Relaxed structures: Pm-3m KMgF3(100) on Fm-3m SnF3(100)

5 cells of KMgF3(100) on 2 of SnF3(100), with [02-1] along [001]; the film is strained by −1.7% and −1.7% in the plane and +1.2% along its normal. The learned potential PET-MAD placed the film on the substrate, for up to three pairs of terminations. DFT then relaxed up to 6 Å on each side of the interface, with the rest of the substrate held and the rest of the film rigid, and the same atoms of each slab alone.

The interface (135 F, 25 K, 25 Mg and 20 Sn atoms), relaxed in r2SCAN+rVV10:
205
Lattice="6.1395 6.1395 0 -6.1395 6.1395 0 0 0 53.76" pbc="T T F"
F -0.054 0.199 7.076
F -0.054 6.338 7.076
F -1.433 4.386 8.732
F 1.417 4.397 8.696
F -1.433 10.525 8.732
F 1.417 10.536 8.696
Sn -3.058 8.767 8.758
Sn 3.082 8.767 8.758
Sn -0.009 5.793 8.905
Sn -0.009 11.933 8.905
F -4.74 7.168 9.367
F -1.421 7.159 9.405
F 1.4 7.168 9.367
F 4.718 7.159 9.405
F 0.011 5.295 10.827
F 0.011 11.434 10.827
F -3.071 9.187 10.901
F 3.069 9.187 10.901
Sn 0 0 12.931
F -1.668 1.667 12.931
F 1.668 1.667 12.931
Sn -3.07 3.07 12.931
Sn 3.07 3.07 12.931
F -4.472 4.472 12.931
F -1.667 4.472 12.931
F 1.667 4.472 12.931
F 4.472 4.472 12.931
Sn 0 6.14 12.931
F -1.667 7.807 12.931
F 1.667 7.807 12.931
F -3.07 3.07 14.914
F 3.07 3.07 14.914
F 0 0 15.289
F 0 6.14 15.289
Sn 0 0 17.272
F -1.402 1.402 17.272
F 1.402 1.402 17.272
Sn -3.07 3.07 17.272
Sn 3.07 3.07 17.272
F -4.737 4.737 17.272
F -1.402 4.737 17.272
F 1.402 4.737 17.272
F 4.737 4.737 17.272
Sn 0 6.14 17.272
F -1.402 7.542 17.272
F 1.402 7.542 17.272
F 0 0 19.255
F 0 6.14 19.255
F -3.07 3.07 19.63
F 3.07 3.07 19.63
Sn 0 0 21.613
F -1.667 1.667 21.613
F 1.667 1.667 21.613
Sn -3.07 3.07 21.613
Sn 3.07 3.07 21.613
F -4.472 4.472 21.613
F -1.667 4.472 21.613
F 1.667 4.472 21.613
F 4.472 4.472 21.613
Sn 0 6.14 21.613
F -1.667 7.807 21.613
F 1.667 7.807 21.613
F -3.037 3.039 23.611
F -3.057 9.169 23.611
F -0.136 7.566 23.704
F 5.389 6.471 23.868
F -4.633 5.156 24.413
F -1.698 5.389 24.425
F 1.187 5.456 24.756
F 1.145 1.809 25.197
Sn -0.262 6.59 25.378
Sn -3.053 4.109 25.547
Sn -5.989 6.214 25.587
F -1.992 7.57 25.794
Sn 2.765 3.073 25.865
F -0.669 10.672 26.018
F 0.696 7.953 26.399
F 4.919 7.288 26.476
F -0.629 5.18 26.697
F -4.311 5.967 26.667
F -3.526 8.165 28.031
F 2.645 8.027 28.514
F 0.217 0.678 28.615
F -1.06 3.126 28.606
F 1.441 4.325 28.616
F 3.901 5.559 28.637
Mg 4.484 7.42 28.569
Mg 0.78 8.59 28.581
F -1.091 9.193 28.617
F 1.397 10.445 28.623
Mg -0.434 4.948 28.689
F -2.293 5.62 28.699
Mg -4.113 6.173 28.653
Mg 3.281 3.773 28.795
F 0.183 6.769 28.757
K 0.727 2.506 30.631
K -2.9 3.704 30.571
K 2.028 6.214 30.601
F -4.098 6.302 30.615
F 4.473 7.412 30.613
F 0.808 8.644 30.628
K -0.401 11.095 30.594
F 3.221 3.626 30.682
F -0.424 4.913 30.669
K -1.596 7.38 30.658
F 0.18 0.649 32.631
F -2.275 5.564 32.635
F 3.866 5.557 32.619
Mg -4.112 6.189 32.645
F 0.183 6.794 32.646
Mg 4.475 7.402 32.633
F 2.638 8.019 32.645
Mg 0.802 8.641 32.636
F -1.04 9.254 32.646
F 1.416 10.489 32.613
F -1.047 3.101 32.655
Mg 3.251 3.716 32.673
F 1.413 4.336 32.656
Mg -0.431 4.945 32.657
F -3.5 8.02 32.685
K 0.796 2.494 34.652
K -2.887 3.722 34.652
F 3.252 3.722 34.652
F -0.431 4.95 34.652
F -4.115 6.178 34.652
K 2.024 6.178 34.652
K -1.659 7.406 34.652
F 4.48 7.406 34.652
F 0.796 8.634 34.652
K -0.431 11.09 34.652
F 0.183 0.653 36.652
F -1.045 3.108 36.652
Mg 3.252 3.722 36.652
F 1.41 4.336 36.652
Mg -0.431 4.95 36.652
F -2.273 5.564 36.652
F 3.866 5.564 36.652
Mg -4.115 6.178 36.652
F 0.182 6.792 36.652
Mg 4.48 7.406 36.652
F -3.501 8.02 36.652
F 2.638 8.02 36.652
Mg 0.796 8.634 36.652
F -1.045 9.248 36.652
F 1.41 10.476 36.652
K 0.796 2.494 38.651
K -2.887 3.722 38.651
F 3.252 3.722 38.651
F -0.431 4.95 38.651
F -4.115 6.178 38.651
K 2.024 6.178 38.651
K -1.659 7.406 38.651
F 4.48 7.406 38.651
F 0.796 8.634 38.651
K -0.431 11.09 38.651
F 0.183 0.653 40.651
F -1.045 3.108 40.651
Mg 3.252 3.722 40.651
F 1.41 4.336 40.651
Mg -0.431 4.95 40.651
F -2.273 5.564 40.651
F 3.866 5.564 40.651
Mg -4.115 6.178 40.651
F 0.182 6.792 40.651
Mg 4.48 7.406 40.651
F -3.501 8.02 40.651
F 2.638 8.02 40.651
Mg 0.796 8.634 40.651
F -1.045 9.248 40.651
F 1.41 10.476 40.651
K 0.793 2.492 42.647
K -2.891 3.72 42.647
K 2.021 6.176 42.647
K -1.663 7.404 42.647
K -0.435 11.088 42.647
F 3.25 3.723 42.654
F -0.434 4.951 42.654
F -4.118 6.179 42.654
F 4.478 7.407 42.654
F 0.794 8.634 42.654
F 0.18 0.654 44.652
F -1.047 3.109 44.651
Mg 3.249 3.723 44.665
F 1.408 4.338 44.652
Mg -0.435 4.951 44.665
F -2.276 5.566 44.652
F 3.864 5.565 44.651
Mg -4.118 6.179 44.665
F 0.181 6.792 44.651
Mg 4.477 7.407 44.665
F -3.503 8.02 44.651
F 2.636 8.021 44.652
Mg 0.793 8.635 44.665
F -1.048 9.249 44.652
F 1.409 10.476 44.651
K 0.794 2.496 46.608
K -2.89 3.724 46.608
K 2.022 6.179 46.608
K -1.662 7.407 46.608
K -0.434 11.091 46.608
F 3.249 3.724 46.665
F -0.435 4.952 46.665
F -4.119 6.179 46.665
F 4.476 7.407 46.665
F 0.793 8.635 46.665

The strained slab of Pm-3m KMgF3(100) alone (75 F, 25 K and 25 Mg atoms), relaxed in r2SCAN+rVV10:
125
Lattice="6.1395 6.1395 0 -6.1395 6.1395 0 0 0 32" pbc="T T F"
F 0.174 0.647 6.961
F -1.056 3.105 6.959
F 1.402 4.33 6.956
F -2.283 5.558 6.957
F 3.857 5.56 6.961
F 0.172 6.788 6.962
F -3.512 8.016 6.964
F 2.63 8.016 6.958
F -1.054 9.243 6.957
F 1.401 10.472 6.961
Mg 3.244 3.719 7.08
Mg -0.44 4.946 7.077
Mg -4.124 6.174 7.08
Mg 4.472 7.402 7.079
Mg 0.788 8.63 7.078
K 0.787 2.489 8.978
K -2.896 3.719 8.976
F 3.244 3.719 9.033
F -0.44 4.945 9.033
F -4.124 6.171 9.034
K 2.015 6.173 8.974
K -1.663 7.399 8.978
F 4.471 7.402 9.034
F 0.787 8.629 9.033
K -0.439 11.086 8.977
F 0.176 0.647 11.023
F -1.052 3.103 11.025
Mg 3.246 3.718 11.033
F 1.403 4.331 11.023
Mg -0.437 4.945 11.033
F -2.28 5.558 11.023
F 3.859 5.56 11.027
Mg -4.121 6.173 11.034
F 0.175 6.787 11.024
Mg 4.474 7.401 11.034
F -3.509 8.014 11.024
F 2.632 8.014 11.024
Mg 0.791 8.629 11.034
F -1.052 9.242 11.024
F 1.403 10.471 11.027
K 0.791 2.488 13.031
K -2.893 3.716 13.031
F 3.246 3.716 13.031
F -0.437 4.944 13.031
F -4.121 6.172 13.031
K 2.018 6.172 13.031
K -1.665 7.4 13.031
F 4.474 7.4 13.031
F 0.791 8.628 13.031
K -0.437 11.084 13.031
F 0.177 0.647 15.031
F -1.051 3.102 15.031
Mg 3.246 3.716 15.031
F 1.404 4.33 15.031
Mg -0.437 4.944 15.031
F -2.279 5.558 15.031
F 3.86 5.558 15.031
Mg -4.121 6.172 15.031
F 0.177 6.786 15.031
Mg 4.474 7.4 15.031
F -3.507 8.014 15.031
F 2.632 8.014 15.031
Mg 0.791 8.628 15.031
F -1.051 9.242 15.031
F 1.404 10.47 15.031
K 0.791 2.488 17.03
K -2.893 3.716 17.03
F 3.246 3.716 17.03
F -0.437 4.944 17.03
F -4.121 6.172 17.03
K 2.018 6.172 17.03
K -1.665 7.4 17.03
F 4.474 7.4 17.03
F 0.791 8.628 17.03
K -0.437 11.084 17.03
F 0.177 0.647 19.03
F -1.051 3.102 19.03
Mg 3.246 3.716 19.03
F 1.404 4.33 19.03
Mg -0.437 4.944 19.03
F -2.279 5.558 19.03
F 3.86 5.558 19.03
Mg -4.121 6.172 19.03
F 0.177 6.786 19.03
Mg 4.474 7.4 19.03
F -3.507 8.014 19.03
F 2.632 8.014 19.03
Mg 0.791 8.628 19.03
F -1.051 9.242 19.03
F 1.404 10.47 19.03
K 0.787 2.486 21.026
K -2.897 3.714 21.026
F 3.244 3.717 21.033
F -0.44 4.945 21.033
F -4.124 6.173 21.033
K 2.014 6.17 21.026
K -1.669 7.398 21.026
F 4.472 7.401 21.033
F 0.788 8.629 21.033
K -0.441 11.082 21.026
F 0.174 0.648 23.031
F -1.053 3.103 23.03
Mg 3.243 3.717 23.044
F 1.402 4.332 23.031
Mg -0.441 4.945 23.044
F -2.282 5.56 23.031
F 3.858 5.559 23.03
Mg -4.124 6.173 23.044
F 0.175 6.786 23.03
Mg 4.471 7.401 23.044
F -3.509 8.014 23.03
F 2.63 8.015 23.031
Mg 0.787 8.629 23.044
F -1.054 9.243 23.031
F 1.403 10.47 23.03
K 0.788 2.49 24.986
K -2.896 3.717 24.986
F 3.243 3.718 25.044
F -0.441 4.946 25.044
F -4.125 6.173 25.044
K 2.016 6.173 24.986
K -1.668 7.401 24.986
F 4.47 7.401 25.044
F 0.787 8.629 25.044
K -0.44 11.085 24.986

The interface (135 F, 25 K, 25 Mg and 20 Sn atoms), relaxed in r2SCAN+rVV10:
205
Lattice="6.1395 6.1395 0 -6.1395 6.1395 0 0 0 53.76" pbc="T T F"
F -0.054 0.199 6.676
F -0.054 6.338 6.676
F -1.433 4.386 8.332
F 1.417 4.397 8.296
F -1.433 10.525 8.332
F 1.417 10.536 8.296
Sn -3.058 8.767 8.359
Sn 3.082 8.767 8.359
Sn -0.009 5.793 8.505
Sn -0.009 11.933 8.505
F -4.74 7.168 8.968
F -1.421 7.159 9.005
F 1.4 7.168 8.968
F 4.718 7.159 9.005
F 0.011 5.295 10.427
F 0.011 11.434 10.427
F -3.071 9.187 10.502
F 3.069 9.187 10.502
Sn 0 0 12.531
F -1.668 1.667 12.531
F 1.668 1.667 12.531
Sn -3.07 3.07 12.531
Sn 3.07 3.07 12.531
F -4.472 4.472 12.531
F -1.667 4.472 12.531
F 1.667 4.472 12.531
F 4.472 4.472 12.531
Sn 0 6.14 12.531
F -1.667 7.807 12.531
F 1.667 7.807 12.531
F -3.07 3.07 14.514
F 3.07 3.07 14.514
F 0 0 14.889
F 0 6.14 14.889
Sn 0 0 16.872
F -1.402 1.402 16.872
F 1.402 1.402 16.872
Sn -3.07 3.07 16.872
Sn 3.07 3.07 16.872
F -4.737 4.737 16.872
F -1.402 4.737 16.872
F 1.402 4.737 16.872
F 4.737 4.737 16.872
Sn 0 6.14 16.872
F -1.402 7.542 16.872
F 1.402 7.542 16.872
F 0 0 18.855
F 0 6.14 18.855
F -3.07 3.07 19.23
F 3.07 3.07 19.23
Sn 0 0 21.214
F -1.667 1.667 21.214
F 1.667 1.667 21.214
Sn -3.07 3.07 21.214
Sn 3.07 3.07 21.214
F -4.472 4.472 21.214
F -1.667 4.472 21.214
F 1.667 4.472 21.214
F 4.472 4.472 21.214
Sn 0 6.14 21.214
F -1.667 7.807 21.214
F 1.667 7.807 21.214
F 2.947 9.241 23.19
F -3.02 9.255 23.242
F 0.77 6.216 23.454
F 0.41 11.634 23.492
F -0.895 4.104 24.137
F 4.753 7.465 24.094
F 1.288 1.661 24.698
F -1.637 6.792 24.723
Sn -0.095 0.208 25.187
Sn -0.063 5.68 25.153
Sn -2.335 2.949 25.329
F 1.512 4.396 25.384
Sn -3.145 8.929 25.364
F 4.648 5.023 25.509
F 0.807 7.013 26.215
F -4.841 5.575 26.255
F -0.787 1.559 26.485
F -1.053 4.692 26.543
F 1.059 2.181 28.898
F -2.705 3.34 28.856
K -3.935 5.819 28.91
F 2.232 5.807 28.936
F -1.502 7.105 28.901
K 0.962 8.261 28.887
F -0.281 10.752 28.921
K -0.221 4.61 29.031
K 4.665 7.047 29.02
K -2.677 9.554 29.071
Mg 0.993 2.155 30.902
F -0.857 2.766 30.906
Mg -2.706 3.38 30.877
F -2.088 5.221 30.897
Mg 2.21 5.846 30.921
F -5.763 6.457 30.915
F 0.365 6.458 30.92
Mg -1.477 7.069 30.898
F 2.821 7.685 30.925
F -0.855 8.91 30.943
F 1.601 10.138 30.898
Mg -0.235 10.751 30.908
F 1.599 4 30.963
F 4.057 5.231 30.97
F -3.311 7.683 30.951
F 0.974 2.155 32.924
F -2.699 3.39 32.912
K -0.251 4.613 32.932
K -3.926 5.84 32.924
F 2.204 5.852 32.93
F -1.471 7.06 32.922
K 4.668 7.075 32.934
K 0.983 8.302 32.925
K -2.699 9.525 32.942
F -0.231 10.756 32.925
Mg 0.983 2.159 34.929
F -0.859 2.773 34.929
Mg -2.701 3.387 34.929
F 1.597 4.001 34.929
F -2.087 5.229 34.929
F 4.053 5.229 34.929
Mg 2.211 5.843 34.929
F -5.77 6.457 34.929
F 0.369 6.457 34.929
Mg -1.473 7.071 34.929
F -3.315 7.685 34.929
F 2.825 7.685 34.929
F -0.859 8.913 34.929
F 1.597 10.141 34.929
Mg -0.245 10.755 34.929
F 0.983 2.159 36.929
F -2.701 3.387 36.929
K -0.245 4.615 36.929
K -3.929 5.843 36.929
F 2.211 5.843 36.929
F -1.473 7.071 36.929
K 4.667 7.071 36.929
K 0.983 8.299 36.929
K -2.701 9.527 36.929
F -0.245 10.755 36.929
Mg 0.983 2.159 38.928
F -0.859 2.773 38.928
Mg -2.701 3.387 38.928
F 1.597 4.001 38.928
F -2.087 5.229 38.928
F 4.053 5.229 38.928
Mg 2.211 5.843 38.928
F -5.77 6.457 38.928
F 0.369 6.457 38.928
Mg -1.473 7.071 38.928
F -3.315 7.685 38.928
F 2.825 7.685 38.928
F -0.859 8.913 38.928
F 1.597 10.141 38.928
Mg -0.245 10.755 38.928
F 0.983 2.159 40.928
F -2.701 3.387 40.928
K -0.245 4.615 40.928
K -3.929 5.843 40.928
F 2.211 5.843 40.928
F -1.473 7.071 40.928
K 4.667 7.071 40.928
K 0.983 8.299 40.928
K -2.701 9.527 40.928
F -0.245 10.755 40.928
Mg 0.985 2.161 42.925
F -0.859 2.773 42.936
Mg -2.699 3.389 42.925
F 1.595 4.003 42.933
F -2.088 5.231 42.933
F 4.053 5.229 42.936
Mg 2.213 5.845 42.925
F -5.772 6.459 42.933
F 0.369 6.457 42.936
Mg -1.471 7.073 42.925
F -3.314 7.685 42.936
F 2.823 7.687 42.933
F -0.86 8.915 42.933
F 1.597 10.141 42.936
Mg -0.243 10.757 42.925
F 0.981 2.16 44.925
F -2.703 3.388 44.925
F 2.209 5.844 44.925
F -1.475 7.072 44.925
F -0.247 10.756 44.925
K -0.247 4.616 44.98
K -3.93 5.844 44.98
K 4.665 7.072 44.98
K 0.981 8.3 44.98
K -2.703 9.528 44.98
Mg 0.979 2.161 46.879
Mg -2.704 3.389 46.879
Mg 2.207 5.845 46.879
Mg -1.476 7.072 46.879
Mg -0.249 10.756 46.879
F -0.863 2.774 46.997
F 1.592 4.002 46.997
F -2.091 5.23 46.997
F 4.048 5.23 46.997
F -5.775 6.458 46.997
F 0.365 6.457 46.997
F -3.319 7.685 46.997
F 2.82 7.686 46.997
F -0.863 8.914 46.997
F 1.593 10.141 46.997

The strained slab of Pm-3m KMgF3(100) alone (75 F, 25 K and 25 Mg atoms), relaxed in r2SCAN+rVV10:
125
Lattice="6.1395 6.1395 0 -6.1395 6.1395 0 0 0 32" pbc="T T F"
F 0.95 2.2 6.959
F -2.734 3.428 6.959
K 3.406 3.428 7.015
K -0.278 4.656 7.015
K -3.962 5.883 7.015
F 2.178 5.883 6.959
F -1.506 7.111 6.959
K 4.634 7.111 7.015
K 0.95 8.339 7.015
F -0.278 10.795 6.959
F 0.336 0.358 8.971
Mg 0.95 2.2 8.951
F -0.892 2.813 8.971
Mg -2.734 3.428 8.951
F 1.564 4.042 8.971
F -2.12 5.269 8.971
F 4.02 5.269 8.971
Mg 2.178 5.883 8.951
F 0.336 6.497 8.971
Mg -1.506 7.111 8.951
F -3.347 7.725 8.971
F 2.792 7.725 8.971
F -0.892 8.953 8.971
F 1.564 10.181 8.971
Mg -0.278 10.795 8.951
F 0.951 2.2 10.967
F -2.733 3.427 10.967
K 3.407 3.427 10.975
K -0.277 4.655 10.975
K -3.961 5.883 10.975
F 2.179 5.883 10.967
F -1.505 7.111 10.967
K 4.635 7.111 10.975
K 0.951 8.339 10.975
F -0.277 10.795 10.967
F 0.338 0.357 12.973
Mg 0.952 2.199 12.973
F -0.89 2.813 12.973
Mg -2.732 3.427 12.973
F 1.566 4.041 12.973
F -2.118 5.269 12.973
F 4.021 5.269 12.973
Mg 2.18 5.883 12.973
F 0.338 6.497 12.973
Mg -1.504 7.111 12.973
F -3.346 7.725 12.973
F 2.793 7.725 12.973
F -0.89 8.953 12.973
F 1.566 10.181 12.973
Mg -0.276 10.794 12.973
F 0.952 2.199 14.973
F -2.732 3.427 14.973
K 3.408 3.427 14.973
K -0.276 4.655 14.973
K -3.96 5.883 14.973
F 2.18 5.883 14.973
F -1.504 7.111 14.973
K 4.635 7.111 14.973
K 0.952 8.339 14.973
F -0.276 10.794 14.973
F 0.338 0.357 16.973
Mg 0.952 2.199 16.973
F -0.89 2.813 16.973
Mg -2.732 3.427 16.973
F 1.566 4.041 16.973
F -2.118 5.269 16.973
F 4.021 5.269 16.973
Mg 2.18 5.883 16.973
F 0.338 6.497 16.973
Mg -1.504 7.111 16.973
F -3.346 7.725 16.973
F 2.793 7.725 16.973
F -0.89 8.953 16.973
F 1.566 10.181 16.973
Mg -0.276 10.794 16.973
F 0.952 2.199 18.972
F -2.732 3.427 18.972
K 3.408 3.427 18.972
K -0.276 4.655 18.972
K -3.96 5.883 18.972
F 2.18 5.883 18.972
F -1.504 7.111 18.972
K 4.635 7.111 18.972
K 0.952 8.339 18.972
F -0.276 10.794 18.972
F 0.336 0.359 20.977
Mg 0.953 2.201 20.97
F -0.89 2.813 20.98
Mg -2.731 3.429 20.97
F 1.564 4.043 20.977
F -2.12 5.271 20.977
F 4.022 5.269 20.98
Mg 2.181 5.885 20.97
F 0.338 6.497 20.98
Mg -1.503 7.113 20.97
F -3.346 7.725 20.98
F 2.792 7.727 20.977
F -0.892 8.955 20.977
F 1.566 10.181 20.98
Mg -0.275 10.796 20.97
F 0.949 2.2 22.969
F -2.734 3.428 22.969
K 3.405 3.428 23.025
K -0.278 4.656 23.025
K -3.962 5.884 23.025
F 2.177 5.884 22.969
F -1.506 7.112 22.969
K 4.633 7.112 23.025
K 0.95 8.34 23.025
F -0.278 10.796 22.969
Mg 0.948 2.201 24.923
Mg -2.736 3.429 24.923
Mg 2.176 5.884 24.923
Mg -1.508 7.112 24.923
Mg -0.28 10.796 24.923
F 0.333 0.359 25.041
F -0.895 2.814 25.041
F 1.561 4.042 25.041
F -2.123 5.27 25.041
F 4.017 5.269 25.041
F 0.333 6.497 25.041
F -3.35 7.725 25.041
F 2.789 7.726 25.041
F -0.895 8.954 25.041
F 1.561 10.181 25.041
